Relaxed surfaces of AlTaO4 (C2/m)

Miller indices refer to the conventional cell with roughly a = 12.1 Å, b = 3.8 Å, c = 6.4 Å, beta = 107.7°. A slab's termination, or an adsorbate's site, needn't be the most stable one. Unless it was free, the lattice is the bulk crystal's, which may come from another functional.

A (001) slab (4 Al, 16 O and 4 Ta atoms), relaxed in r2SCAN+rVV10:
24
Lattice="3.7706 0 0 -1.8853 6.0523 0 0 0 25.5262" pbc="T T F"
O 0 0.05 7.385
O 0 3.854 7.512
O 1.885 2.3 7.646
Al 1.885 4.314 7.77
Ta 0 1.804 8.022
O 1.885 4.385 9.556
O 0 1.67 9.819
Ta 1.885 4.242 11.349
O 0 3.75 11.534
Al 0 1.803 11.643
O 1.885 2.165 11.883
O 1.885 6.039 11.93
O 0 1.926 13.643
O 1.885 4.104 13.596
Al 1.885 2.287 13.884
O 1.885 0.34 13.992
Ta 1.885 5.901 14.177
O 1.885 2.42 15.708
O 1.885 5.757 15.971
Ta 1.885 2.286 17.504
Al 1.885 5.829 17.756
O 0 1.79 17.88
O 1.885 0.236 18.014
O 1.885 4.04 18.142

A (001) slab with Ta2O8 beyond the crystal's formula (6 Al, 32 O and 8 Ta atoms, net moment 2 μB), relaxed in r2SCAN+rVV10:
46
Lattice="6.3392 0 0 2.2428 7.1999 0 0 0 25.5262" pbc="T T F"
O 1.359 3.717 7.179
O 4.675 3.265 7.295
O 5.955 5.814 7.348
O 3.067 6.454 7.306
O 2.596 1.36 7.514
Al 6.121 4.13 7.726
Ta 2.928 3.145 7.974
O 3.426 5.384 7.984
Ta 4.918 6.911 8.391
O 4.268 0.343 9.516
O 6 4.178 9.536
O 2.777 3.173 9.796
O 3.948 6.788 9.961
Ta 4.558 0.528 11.329
Ta 5.767 4.137 11.343
O 4.734 2.474 11.443
Al 2.856 3.061 11.609
O 5.868 6.048 11.67
Al 3.945 6.677 11.703
O 6.295 0.052 11.897
O 2.642 1.168 11.918
O 1.118 3.567 11.935
O 3.778 4.738 11.897
O 4.47 0.616 13.591
O 2.945 3.015 13.608
O 5.631 4.132 13.629
O 4.052 6.646 13.63
Al 3.885 4.707 13.823
Al 2.732 1.122 13.917
O 1.962 5.336 13.856
O 0.853 1.71 14.084
Ta 6.16 0.047 14.183
Ta 7.368 3.655 14.197
O 3.883 4.595 15.565
O 2.81 1.01 15.73
O 5.927 0.005 15.991
O 1.319 3.84 16.01
Ta 2.912 4.472 17.135
O 4.404 5.999 17.542
Ta 2.66 1.038 17.552
Al 5.806 0.053 17.8
O 2.992 2.823 18.013
O 0.912 0.919 18.231
O 4.763 4.929 18.221
O 1.875 5.57 18.178
O 4.228 0.467 18.347
